Relaxed surfaces of Ga3TlB4O12 (R-3)

Miller indices refer to the conventional cell with roughly a = 4.7 Å, c = 29.5 Å. A slab's termination, or an adsorbate's site, needn't be the most stable one. Unless it was free, the lattice is the bulk crystal's, which may come from another functional.

A (01-18) slab with H2O added as an adsorbate (B24Ga18H2O73Tl6), relaxed in r2SCAN with the first 40 atoms held:
123
Lattice="9.3208 0 0 0 14.5866 0 0 0 21.7859" pbc="T T F"
O 4.011 3.442 5.935
O 8.672 3.441 5.933
O 0.873 7.317 6.169
O 5.534 7.318 6.169
O 3.854 10.786 6.248
O 8.514 10.786 6.248
O 0.793 14.218 6.164
O 5.453 14.219 6.164
B 4.544 2.401 6.64
B 9.205 2.4 6.638
O 1.265 2.267 6.678
O 5.925 2.268 6.68
O 3.352 6.524 6.734
O 8.012 6.523 6.734
Tl 2.319 4.381 6.778
Tl 6.981 4.382 6.778
B 0.073 6.463 6.821
B 4.734 6.464 6.822
O 1.356 9.911 6.898
B 4.604 9.911 6.936
O 6.017 9.912 6.898
B 9.265 9.91 6.935
B 0.063 13.36 6.901
O 3.315 13.373 6.885
B 4.724 13.36 6.902
O 7.975 13.372 6.885
Ga 2.207 0.523 6.97
Ga 6.867 0.523 6.97
Ga 2.281 8.132 7.082
Ga 6.941 8.132 7.082
Ga 2.419 11.607 7.144
Ga 7.08 11.607 7.144
O 3.779 1.524 7.411
O 8.44 1.524 7.41
O 0.598 5.424 7.645
O 5.259 5.424 7.645
O 3.96 8.978 7.783
O 8.62 8.977 7.782
O 0.724 12.466 7.776
O 5.385 12.466 7.776
O 1.762 0.335 8.824
O 6.424 0.339 8.824
O 3.127 4.134 8.899
O 7.786 4.13 8.898
O 1.628 7.787 8.864
O 6.277 7.794 8.873
O 3.034 11.318 8.978
O 7.693 11.332 8.958
O 0.972 3.381 9.547
O 5.632 3.376 9.547
Tl 4.657 1.336 9.633
Tl 9.319 1.338 9.632
B 2.338 3.317 9.642
B 6.998 3.313 9.643
Ga 4.648 5.093 9.579
Ga 9.303 5.094 9.576
O 8.359 6.85 9.581
B 2.33 6.861 9.589
O 3.706 6.856 9.599
B 6.983 6.859 9.584
Ga 0.008 8.635 9.636
B 2.318 13.946 9.626
B 6.984 13.949 9.622
Ga 4.637 8.643 9.667
O 0.951 10.406 9.691
B 2.332 10.394 9.73
O 5.614 10.407 9.694
B 6.99 10.406 9.69
Ga 0.017 12.166 9.674
Ga 4.671 12.165 9.685
O 3.684 13.883 9.724
O 8.349 13.885 9.713
O 1.626 5.923 10.308
O 6.281 5.924 10.312
O 2.895 2.344 10.447
O 7.559 2.343 10.449
O 7.699 9.479 10.414
O 1.529 13.132 10.372
O 6.193 13.135 10.366
O 3.023 9.474 10.474
O 3.944 4.782 11.49
O 8.593 4.795 11.495
O 0.683 8.256 11.46
O 5.368 8.279 11.519
O 4.108 11.866 11.633
O 8.681 11.853 11.606
O 0.875 1.156 11.863
O 5.538 1.155 11.867
Ga 2.261 5.643 12.106
Ga 6.894 5.637 12.121
Ga 7.057 9.137 12.188
Ga 2.445 2.157 12.302
Ga 7.115 2.152 12.305
B 0.041 7.324 12.275
O 1.345 3.889 12.385
B 4.597 3.891 12.371
O 6.005 3.875 12.39
B 9.256 3.903 12.37
O 3.319 7.323 12.401
B 4.727 7.334 12.356
O 7.958 7.347 12.376
Ga 2.366 9.135 12.375
B 9.263 10.858 12.418
O 1.317 10.834 12.477
B 4.627 10.823 12.454
O 6.016 10.753 12.537
Tl 2.364 12.903 12.485
Tl 6.981 12.911 12.489
B 0.116 0.276 12.637
B 4.772 0.291 12.647
O 3.391 0.419 12.6
O 8.053 0.411 12.598
O 0.789 6.449 12.999
O 5.48 6.454 13.039
O 3.86 3.045 13.115
O 8.528 3.048 13.113
O 3.834 9.996 13.129
O 8.513 9.959 13.108
O 0.652 13.825 13.337
O 5.306 13.848 13.368
H 0.6 9.174 14.076
H 1.311 7.783 14.179
O 1.485 8.746 14.163

A (01-18) slab with H2O added as an adsorbate (B24Ga18H2O73Tl6), relaxed in r2SCAN with the first 40 atoms held:
123
Lattice="9.3208 0 0 0 14.5866 0 0 0 21.7859" pbc="T T F"
O 4.011 3.442 5.935
O 8.672 3.441 5.933
O 0.873 7.317 6.169
O 5.534 7.318 6.169
O 3.854 10.786 6.248
O 8.514 10.786 6.248
O 0.793 14.218 6.164
O 5.453 14.219 6.164
B 4.544 2.401 6.64
B 9.205 2.4 6.638
O 1.265 2.267 6.678
O 5.925 2.268 6.68
O 3.352 6.524 6.734
O 8.012 6.523 6.734
Tl 2.319 4.381 6.778
Tl 6.981 4.382 6.778
B 0.073 6.463 6.821
B 4.734 6.464 6.822
O 1.356 9.911 6.898
B 4.604 9.911 6.936
O 6.017 9.912 6.898
B 9.265 9.91 6.935
B 0.063 13.36 6.901
O 3.315 13.373 6.885
B 4.724 13.36 6.902
O 7.975 13.372 6.885
Ga 2.207 0.523 6.97
Ga 6.867 0.523 6.97
Ga 2.281 8.132 7.082
Ga 6.941 8.132 7.082
Ga 2.419 11.607 7.144
Ga 7.08 11.607 7.144
O 3.779 1.524 7.411
O 8.44 1.524 7.41
O 0.598 5.424 7.645
O 5.259 5.424 7.645
O 3.96 8.978 7.783
O 8.62 8.977 7.782
O 0.724 12.466 7.776
O 5.385 12.466 7.776
O 1.761 0.329 8.824
O 6.424 0.33 8.825
O 3.123 4.131 8.893
O 7.798 4.15 8.914
O 1.624 7.769 8.884
O 6.286 7.786 8.868
O 3.034 11.34 8.956
O 7.692 11.338 8.957
O 5.642 3.378 9.538
Tl 4.66 1.342 9.621
Tl 9.318 1.34 9.623
B 2.335 3.323 9.647
B 7.008 3.323 9.644
O 0.97 3.386 9.564
Ga 0.006 5.105 9.624
Ga 4.636 5.092 9.593
B 2.324 6.844 9.632
O 3.706 6.853 9.599
B 6.99 6.857 9.592
O 8.366 6.855 9.598
Ga 0.003 8.627 9.637
Ga 4.651 8.627 9.628
B 2.32 13.944 9.629
B 6.982 13.943 9.629
O 0.952 10.413 9.683
B 2.328 10.413 9.683
O 5.61 10.41 9.684
B 6.987 10.409 9.683
Ga 0.012 12.17 9.682
Ga 4.673 12.171 9.679
O 3.686 13.885 9.724
O 8.347 13.881 9.723
O 6.281 5.935 10.325
O 2.893 2.337 10.438
O 7.561 2.341 10.446
O 1.634 5.927 10.385
O 3.031 9.484 10.405
O 7.692 9.482 10.405
O 1.533 13.125 10.372
O 6.191 13.127 10.373
O 3.96 4.756 11.452
O 8.586 4.788 11.529
O 0.666 8.306 11.498
O 5.364 8.299 11.486
O 4.056 11.847 11.627
O 8.713 11.844 11.629
O 0.863 1.13 11.848
O 5.534 1.15 11.861
Ga 6.89 5.661 12.127
Ga 2.358 9.148 12.184
Ga 7.034 9.15 12.186
Ga 2.43 2.136 12.279
Ga 7.118 2.128 12.298
B 4.615 3.868 12.302
Ga 2.246 5.656 12.32
B 0.017 7.373 12.343
O 3.291 7.408 12.345
B 4.691 7.395 12.319
O 1.327 3.857 12.415
O 6.014 3.885 12.39
B 9.243 3.879 12.392
O 7.919 7.366 12.371
O 1.296 10.75 12.546
O 5.957 10.747 12.546
B 4.575 10.809 12.454
B 9.235 10.81 12.456
Tl 2.334 12.879 12.495
Tl 6.982 12.875 12.497
B 0.106 0.258 12.632
B 4.765 0.277 12.633
O 3.384 0.409 12.591
O 8.046 0.386 12.595
O 0.746 6.513 13.05
O 5.413 6.494 13.037
O 3.88 3.02 13.08
O 8.512 3.016 13.127
O 3.771 9.962 13.108
O 8.433 9.961 13.114
O 5.296 13.827 13.345
O 0.648 13.819 13.35
H 4.015 5.794 14.016
O 3.131 5.365 14.114
H 3.321 4.406 14.164

A (01-18) slab with H2O added as an adsorbate (B24Ga18H2O73Tl6), relaxed in r2SCAN with the first 40 atoms held:
123
Lattice="9.3208 0 0 0 14.5866 0 0 0 21.7859" pbc="T T F"
O 4.011 3.442 5.935
O 8.672 3.441 5.933
O 0.873 7.317 6.169
O 5.534 7.318 6.169
O 3.854 10.786 6.248
O 8.514 10.786 6.248
O 0.793 14.218 6.164
O 5.453 14.219 6.164
B 4.544 2.401 6.64
B 9.205 2.4 6.638
O 1.265 2.267 6.678
O 5.925 2.268 6.68
O 3.352 6.524 6.734
O 8.012 6.523 6.734
Tl 2.319 4.381 6.778
Tl 6.981 4.382 6.778
B 0.073 6.463 6.821
B 4.734 6.464 6.822
O 1.356 9.911 6.898
B 4.604 9.911 6.936
O 6.017 9.912 6.898
B 9.265 9.91 6.935
B 0.063 13.36 6.901
O 3.315 13.373 6.885
B 4.724 13.36 6.902
O 7.975 13.372 6.885
Ga 2.207 0.523 6.97
Ga 6.867 0.523 6.97
Ga 2.281 8.132 7.082
Ga 6.941 8.132 7.082
Ga 2.419 11.607 7.144
Ga 7.08 11.607 7.144
O 3.779 1.524 7.411
O 8.44 1.524 7.41
O 0.598 5.424 7.645
O 5.259 5.424 7.645
O 3.96 8.978 7.783
O 8.62 8.977 7.782
O 0.724 12.466 7.776
O 5.385 12.466 7.776
O 1.769 0.323 8.82
O 6.405 0.343 8.833
O 3.126 4.117 8.919
O 7.786 4.139 8.903
O 1.624 7.791 8.866
O 6.288 7.789 8.868
O 3.035 11.331 8.959
O 7.694 11.33 8.959
Tl 0.002 1.342 9.621
O 0.971 3.385 9.566
O 5.632 3.383 9.552
Ga 4.641 5.087 9.592
Ga 9.312 5.09 9.581
B 2.329 6.859 9.586
O 3.705 6.855 9.587
B 6.991 6.856 9.587
O 8.368 6.854 9.591
Ga -0.001 8.632 9.636
Ga 4.659 8.629 9.636
B 2.32 13.94 9.626
B 6.971 13.951 9.625
Tl 4.627 1.352 9.664
B 2.339 3.31 9.689
B 6.997 3.322 9.65
O 0.952 10.409 9.689
B 2.329 10.406 9.688
O 5.614 10.405 9.688
B 6.99 10.403 9.689
Ga 0.007 12.174 9.672
Ga 4.675 12.169 9.68
O 3.685 13.876 9.738
O 8.337 13.879 9.709
O 1.624 5.934 10.316
O 6.285 5.931 10.316
O 3.033 9.475 10.41
O 7.698 9.477 10.413
O 1.53 13.113 10.364
O 6.189 13.125 10.372
O 2.886 2.355 10.518
O 7.559 2.357 10.457
O 3.957 4.81 11.504
O 8.582 4.8 11.506
O 0.7 8.292 11.499
O 5.36 8.284 11.494
O 4.07 11.827 11.629
O 8.722 11.852 11.642
O 0.857 1.087 11.741
O 5.537 1.141 11.882
Ga 2.254 5.661 12.127
Ga 6.895 5.666 12.13
Ga 2.376 9.129 12.193
Ga 7.042 9.126 12.196
Ga 7.108 2.156 12.295
B 0.059 7.356 12.345
B 4.717 7.355 12.345
O 1.345 3.922 12.374
B 4.613 3.903 12.373
O 6.031 3.892 12.39
B 9.269 3.929 12.361
O 3.305 7.353 12.381
O 7.967 7.354 12.382
Ga 2.414 2.13 12.462
O 1.307 10.749 12.548
B 4.584 10.789 12.457
B 9.245 10.808 12.46
Tl 2.338 12.873 12.474
Tl 6.982 12.862 12.491
B 0.097 0.257 12.552
O 3.399 0.378 12.626
O 8.044 0.41 12.588
O 5.966 10.725 12.552
B 4.779 0.261 12.654
O 0.811 6.481 13.029
O 5.471 6.486 13.038
O 8.569 3.038 13.122
O 3.898 3.055 13.112
O 3.779 9.942 13.112
O 8.447 9.95 13.11
O 0.665 13.871 13.342
O 5.322 13.811 13.364
H 0.594 2.327 14.115
O 1.492 1.94 14.279
H 1.354 1.003 14.49

A (01-18) slab with NH3 added as an adsorbate (B24Ga18H3NO72Tl6), relaxed in r2SCAN with the first 40 atoms held:
124
Lattice="9.3208 0 0 0 14.5866 0 0 0 21.7859" pbc="T T F"
O 4.011 3.442 5.935
O 8.672 3.441 5.933
O 0.873 7.317 6.169
O 5.534 7.318 6.169
O 3.854 10.786 6.248
O 8.514 10.786 6.248
O 0.793 14.218 6.164
O 5.453 14.219 6.164
B 4.544 2.401 6.64
B 9.205 2.4 6.638
O 1.265 2.267 6.678
O 5.925 2.268 6.68
O 3.352 6.524 6.734
O 8.012 6.523 6.734
Tl 2.319 4.381 6.778
Tl 6.981 4.382 6.778
B 0.073 6.463 6.821
B 4.734 6.464 6.822
O 1.356 9.911 6.898
B 4.604 9.911 6.936
O 6.017 9.912 6.898
B 9.265 9.91 6.935
B 0.063 13.36 6.901
O 3.315 13.373 6.885
B 4.724 13.36 6.902
O 7.975 13.372 6.885
Ga 2.207 0.523 6.97
Ga 6.867 0.523 6.97
Ga 2.281 8.132 7.082
Ga 6.941 8.132 7.082
Ga 2.419 11.607 7.144
Ga 7.08 11.607 7.144
O 3.779 1.524 7.411
O 8.44 1.524 7.41
O 0.598 5.424 7.645
O 5.259 5.424 7.645
O 3.96 8.978 7.783
O 8.62 8.977 7.782
O 0.724 12.466 7.776
O 5.385 12.466 7.776
O 1.762 0.337 8.822
O 6.423 0.34 8.823
O 3.129 4.132 8.897
O 7.787 4.13 8.897
O 1.629 7.79 8.866
O 6.277 7.793 8.874
O 3.033 11.315 8.98
O 7.692 11.332 8.957
O 0.973 3.38 9.544
O 5.634 3.376 9.546
Tl 4.657 1.336 9.631
Tl 9.318 1.338 9.63
B 2.338 3.315 9.64
B 6.999 3.314 9.642
Ga 4.65 5.093 9.579
Ga 9.304 5.094 9.577
B 2.331 6.862 9.588
O 3.707 6.856 9.596
B 6.984 6.861 9.586
O 8.362 6.853 9.586
Ga 0.01 8.636 9.643
B 2.318 13.948 9.623
B 6.982 13.949 9.62
Ga 4.634 8.644 9.67
O 0.951 10.406 9.698
B 2.333 10.392 9.737
O 5.614 10.405 9.693
B 6.99 10.405 9.688
Ga 0.015 12.166 9.675
Ga 4.669 12.163 9.682
O 3.684 13.883 9.721
O 8.348 13.885 9.712
O 1.627 5.922 10.304
O 6.284 5.925 10.314
O 2.895 2.342 10.445
O 7.558 2.343 10.448
O 7.699 9.478 10.411
O 1.527 13.135 10.368
O 6.19 13.135 10.363
O 3.022 9.473 10.484
O 3.947 4.777 11.485
O 8.594 4.786 11.489
O 0.686 8.265 11.479
O 5.373 8.278 11.521
O 4.101 11.869 11.627
O 8.683 11.862 11.604
O 0.873 1.154 11.863
O 5.536 1.153 11.866
Ga 2.261 5.641 12.101
Ga 6.905 5.639 12.12
Ga 7.057 9.139 12.187
Ga 2.446 2.156 12.299
Ga 7.114 2.153 12.303
B 0.048 7.324 12.295
O 1.348 3.882 12.381
B 4.6 3.889 12.369
O 6.008 3.873 12.391
B 9.259 3.899 12.367
O 3.333 7.306 12.39
B 4.735 7.324 12.35
O 7.962 7.347 12.385
Ga 2.342 9.115 12.395
B 9.25 10.862 12.427
O 1.305 10.844 12.503
B 4.62 10.832 12.451
O 6.006 10.757 12.532
Tl 2.35 12.904 12.476
Tl 6.978 12.911 12.482
B 0.112 0.281 12.642
B 4.771 0.289 12.647
O 3.389 0.417 12.602
O 8.05 0.416 12.601
O 0.79 6.433 12.991
O 5.49 6.45 13.043
O 3.862 3.044 13.115
O 8.529 3.05 13.115
O 3.824 10.013 13.137
O 8.485 9.974 13.106
O 0.649 13.835 13.349
O 5.306 13.848 13.37
N 1.626 8.744 14.278
H 0.694 9.157 14.335
H 1.56 7.754 14.49
H 2.252 9.213 14.921

A (01-18) slab with NH3 added as an adsorbate (B24Ga18H3NO72Tl6), relaxed in r2SCAN with the first 40 atoms held:
124
Lattice="9.3208 0 0 0 14.5866 0 0 0 21.7859" pbc="T T F"
O 4.011 3.442 5.935
O 8.672 3.441 5.933
O 0.873 7.317 6.169
O 5.534 7.318 6.169
O 3.854 10.786 6.248
O 8.514 10.786 6.248
O 0.793 14.218 6.164
O 5.453 14.219 6.164
B 4.544 2.401 6.64
B 9.205 2.4 6.638
O 1.265 2.267 6.678
O 5.925 2.268 6.68
O 3.352 6.524 6.734
O 8.012 6.523 6.734
Tl 2.319 4.381 6.778
Tl 6.981 4.382 6.778
B 0.073 6.463 6.821
B 4.734 6.464 6.822
O 1.356 9.911 6.898
B 4.604 9.911 6.936
O 6.017 9.912 6.898
B 9.265 9.91 6.935
B 0.063 13.36 6.901
O 3.315 13.373 6.885
B 4.724 13.36 6.902
O 7.975 13.372 6.885
Ga 2.207 0.523 6.97
Ga 6.867 0.523 6.97
Ga 2.281 8.132 7.082
Ga 6.941 8.132 7.082
Ga 2.419 11.607 7.144
Ga 7.08 11.607 7.144
O 3.779 1.524 7.411
O 8.44 1.524 7.41
O 0.598 5.424 7.645
O 5.259 5.424 7.645
O 3.96 8.978 7.783
O 8.62 8.977 7.782
O 0.724 12.466 7.776
O 5.385 12.466 7.776
O 1.768 0.332 8.826
O 6.419 0.317 8.837
O 3.118 4.145 8.898
O 7.78 4.136 8.903
O 1.622 7.784 8.866
O 6.282 7.784 8.866
O 3.041 11.334 8.962
O 7.693 11.333 8.955
O 0.963 3.384 9.546
Tl 4.659 1.336 9.645
Tl 9.313 1.335 9.63
B 2.33 3.324 9.638
B 6.991 3.319 9.65
O 5.625 3.384 9.553
Ga 4.641 5.093 9.587
Ga 9.299 5.093 9.587
B 2.324 6.853 9.587
O 3.7 6.851 9.588
B 6.985 6.854 9.588
O 8.362 6.853 9.591
Ga 0.001 8.631 9.63
Ga 4.658 8.629 9.635
B 2.327 13.945 9.626
O 0.961 10.399 9.676
B 2.336 10.403 9.683
O 5.615 10.407 9.69
B 6.992 10.407 9.685
Ga 0.009 12.165 9.701
Ga 4.687 12.17 9.693
O 3.693 13.878 9.726
B 6.984 13.942 9.656
O 8.35 13.885 9.732
O 1.616 5.929 10.319
O 6.279 5.928 10.318
O 2.888 2.354 10.441
O 3.038 9.47 10.409
O 7.694 9.467 10.4
O 1.538 13.132 10.375
O 6.202 13.126 10.414
O 7.548 2.347 10.453
O 3.925 4.8 11.501
O 8.581 4.801 11.504
O 0.695 8.287 11.497
O 5.353 8.275 11.488
O 4.063 11.816 11.634
O 8.732 11.813 11.577
O 0.841 1.169 11.85
O 5.506 1.173 11.87
Ga 2.233 5.657 12.131
Ga 6.887 5.651 12.133
Ga 2.375 9.128 12.189
Ga 7.039 9.125 12.179
Ga 7.097 2.147 12.308
Ga 2.423 2.175 12.291
B 4.709 7.349 12.34
B 0.05 7.354 12.344
O 1.325 3.895 12.394
B 4.58 3.906 12.381
O 5.989 3.892 12.401
B 9.236 3.908 12.38
O 3.297 7.347 12.38
O 7.959 7.355 12.385
B 9.258 10.804 12.399
O 1.318 10.75 12.544
B 4.579 10.774 12.459
Tl 2.353 12.902 12.476
B 0.093 0.299 12.64
B 4.719 0.306 12.638
O 3.336 0.446 12.555
O 8.035 0.417 12.628
O 5.958 10.707 12.553
Tl 6.961 12.862 12.596
O 0.8 6.48 13.035
O 5.461 6.481 13.037
O 3.84 3.059 13.12
O 8.505 3.055 13.123
O 3.775 9.929 13.122
O 8.458 9.957 13.088
O 0.67 13.87 13.365
O 5.217 13.865 13.356
H 8.037 11.393 14.725
N 7.872 12.395 14.683
H 8.757 12.904 14.659
H 7.291 12.705 15.451

A (01-18) slab with NH3 added as an adsorbate (B24Ga18H3NO72Tl6), relaxed in r2SCAN with the first 40 atoms held:
124
Lattice="9.3208 0 0 0 14.5866 0 0 0 21.7859" pbc="T T F"
O 4.011 3.442 5.935
O 8.672 3.441 5.933
O 0.873 7.317 6.169
O 5.534 7.318 6.169
O 3.854 10.786 6.248
O 8.514 10.786 6.248
O 0.793 14.218 6.164
O 5.453 14.219 6.164
B 4.544 2.401 6.64
B 9.205 2.4 6.638
O 1.265 2.267 6.678
O 5.925 2.268 6.68
O 3.352 6.524 6.734
O 8.012 6.523 6.734
Tl 2.319 4.381 6.778
Tl 6.981 4.382 6.778
B 0.073 6.463 6.821
B 4.734 6.464 6.822
O 1.356 9.911 6.898
B 4.604 9.911 6.936
O 6.017 9.912 6.898
B 9.265 9.91 6.935
B 0.063 13.36 6.901
O 3.315 13.373 6.885
B 4.724 13.36 6.902
O 7.975 13.372 6.885
Ga 2.207 0.523 6.97
Ga 6.867 0.523 6.97
Ga 2.281 8.132 7.082
Ga 6.941 8.132 7.082
Ga 2.419 11.607 7.144
Ga 7.08 11.607 7.144
O 3.779 1.524 7.411
O 8.44 1.524 7.41
O 0.598 5.424 7.645
O 5.259 5.424 7.645
O 3.96 8.978 7.783
O 8.62 8.977 7.782
O 0.724 12.466 7.776
O 5.385 12.466 7.776
O 1.77 0.327 8.822
O 6.403 0.342 8.834
O 3.125 4.11 8.924
O 7.787 4.138 8.901
O 1.624 7.791 8.865
O 6.287 7.791 8.866
O 3.036 11.331 8.958
O 7.694 11.331 8.959
O 5.633 3.382 9.549
Tl 0.007 1.34 9.634
B 6.998 3.32 9.647
O 0.971 3.383 9.578
Ga 4.639 5.085 9.59
Ga 9.311 5.089 9.583
B 2.329 6.86 9.584
O 3.704 6.855 9.586
B 6.99 6.857 9.585
O 8.367 6.855 9.589
Ga 4.659 8.628 9.635
Ga 9.32 8.631 9.635
B 2.322 13.94 9.625
B 6.971 13.953 9.627
Tl 4.624 1.354 9.666
B 2.339 3.308 9.702
O 0.953 10.408 9.687
B 2.329 10.405 9.687
O 5.615 10.405 9.688
B 6.99 10.403 9.688
Ga 0.008 12.173 9.67
Ga 4.676 12.169 9.679
O 3.686 13.876 9.734
O 8.337 13.881 9.714
O 1.623 5.935 10.315
O 6.283 5.933 10.313
O 3.034 9.474 10.409
O 7.697 9.476 10.412
O 1.531 13.113 10.36
O 6.19 13.126 10.374
O 2.886 2.356 10.536
O 7.561 2.354 10.453
O 3.954 4.813 11.502
O 8.585 4.81 11.501
O 0.699 8.292 11.495
O 5.359 8.283 11.493
O 4.071 11.826 11.629
O 8.726 11.841 11.633
O 0.858 1.088 11.771
O 5.545 1.141 11.882
Ga 2.246 5.662 12.123
Ga 6.897 5.666 12.123
Ga 2.379 9.127 12.191
Ga 7.041 9.127 12.194
Ga 7.114 2.158 12.294
B 0.058 7.361 12.347
B 4.717 7.354 12.344
O 1.339 3.936 12.391
B 4.615 3.914 12.372
O 6.03 3.899 12.382
B 9.262 3.934 12.366
O 3.305 7.352 12.382
O 7.965 7.358 12.384
Ga 2.408 2.117 12.49
O 1.309 10.742 12.549
B 4.587 10.789 12.456
B 9.248 10.801 12.457
Tl 2.337 12.871 12.468
Tl 6.999 12.86 12.487
B 4.797 0.249 12.647
B 0.097 0.252 12.574
O 3.419 0.358 12.611
O 8.043 0.409 12.603
O 5.968 10.724 12.552
O 0.812 6.494 13.038
O 5.472 6.487 13.039
O 3.901 3.074 13.127
O 8.548 3.053 13.117
O 3.782 9.941 13.113
O 8.448 9.949 13.112
O 0.654 13.841 13.338
O 5.345 13.809 13.369
N 1.644 1.938 14.383
H 0.701 2.336 14.357
H 1.59 0.977 14.704
H 2.23 2.481 15.007

A (01-18) slab with NH3 added as an adsorbate (B24Ga18H3NO72Tl6), relaxed in r2SCAN with the first 40 atoms held:
124
Lattice="9.3208 0 0 0 14.5866 0 0 0 21.7859" pbc="T T F"
O 4.011 3.442 5.935
O 8.672 3.441 5.933
O 0.873 7.317 6.169
O 5.534 7.318 6.169
O 3.854 10.786 6.248
O 8.514 10.786 6.248
O 0.793 14.218 6.164
O 5.453 14.219 6.164
B 4.544 2.401 6.64
B 9.205 2.4 6.638
O 1.265 2.267 6.678
O 5.925 2.268 6.68
O 3.352 6.524 6.734
O 8.012 6.523 6.734
Tl 2.319 4.381 6.778
Tl 6.981 4.382 6.778
B 0.073 6.463 6.821
B 4.734 6.464 6.822
O 1.356 9.911 6.898
B 4.604 9.911 6.936
O 6.017 9.912 6.898
B 9.265 9.91 6.935
B 0.063 13.36 6.901
O 3.315 13.373 6.885
B 4.724 13.36 6.902
O 7.975 13.372 6.885
Ga 2.207 0.523 6.97
Ga 6.867 0.523 6.97
Ga 2.281 8.132 7.082
Ga 6.941 8.132 7.082
Ga 2.419 11.607 7.144
Ga 7.08 11.607 7.144
O 3.779 1.524 7.411
O 8.44 1.524 7.41
O 0.598 5.424 7.645
O 5.259 5.424 7.645
O 3.96 8.978 7.783
O 8.62 8.977 7.782
O 0.724 12.466 7.776
O 5.385 12.466 7.776
O 1.764 0.33 8.825
O 6.42 0.328 8.824
O 3.135 4.149 8.916
O 7.782 4.135 8.897
O 1.626 7.787 8.867
O 6.284 7.765 8.886
O 3.033 11.34 8.956
O 7.695 11.341 8.954
O 0.978 3.38 9.544
Tl 0 1.343 9.62
Tl 4.656 1.342 9.621
B 2.344 3.324 9.646
B 6.993 3.323 9.644
O 5.628 3.386 9.56
Ga 4.666 5.106 9.627
Ga 9.293 5.093 9.602
B 6.983 6.841 9.64
B 2.329 6.856 9.59
O 3.705 6.854 9.599
O 8.365 6.853 9.607
Ga 4.665 8.625 9.635
Ga 9.313 8.626 9.629
B 2.322 13.944 9.629
B 6.981 13.944 9.627
O 0.951 10.411 9.683
B 2.328 10.409 9.681
O 5.613 10.413 9.683
B 6.989 10.413 9.68
Ga 0.014 12.171 9.678
Ga 4.673 12.17 9.68
O 3.687 13.882 9.726
O 8.347 13.884 9.722
O 1.619 5.934 10.323
O 2.898 2.342 10.447
O 7.549 2.334 10.433
O 6.293 5.926 10.395
O 3.035 9.484 10.402
O 7.694 9.487 10.403
O 1.532 13.127 10.373
O 6.193 13.124 10.371
O 3.917 4.788 11.531
O 8.613 4.76 11.471
O 0.704 8.304 11.482
O 5.332 8.306 11.494
O 4.055 11.839 11.627
O 8.719 11.848 11.624
O 5.519 1.124 11.848
O 0.87 1.134 11.854
Ga 2.224 5.66 12.126
Ga 2.376 9.146 12.18
Ga 7.029 9.147 12.178
Ga 2.443 2.128 12.296
Ga 7.088 2.132 12.273
B 9.263 3.863 12.324
Ga 6.926 5.63 12.337
B 0.04 7.396 12.325
B 4.682 7.378 12.34
O 5.97 3.838 12.402
O 1.347 3.882 12.401
B 4.569 3.87 12.387
O 3.266 7.37 12.367
O 7.96 7.418 12.359
O 1.3 10.747 12.546
O 5.958 10.744 12.547
B 4.576 10.804 12.453
B 9.238 10.814 12.454
Tl 2.321 12.874 12.491
Tl 6.989 12.876 12.49
B 0.1 0.265 12.629
B 4.761 0.257 12.634
O 3.38 0.383 12.596
O 8.04 0.397 12.588
O 0.775 6.503 13.033
O 3.836 3.014 13.131
O 8.535 2.998 13.073
O 5.413 6.525 13.059
O 3.774 9.958 13.115
O 8.432 9.973 13.114
O 0.634 13.822 13.349
O 5.304 13.82 13.355
N 7.667 5.385 14.227
H 8.614 5.771 14.244
H 7.705 4.416 14.52
H 7.066 5.924 14.839
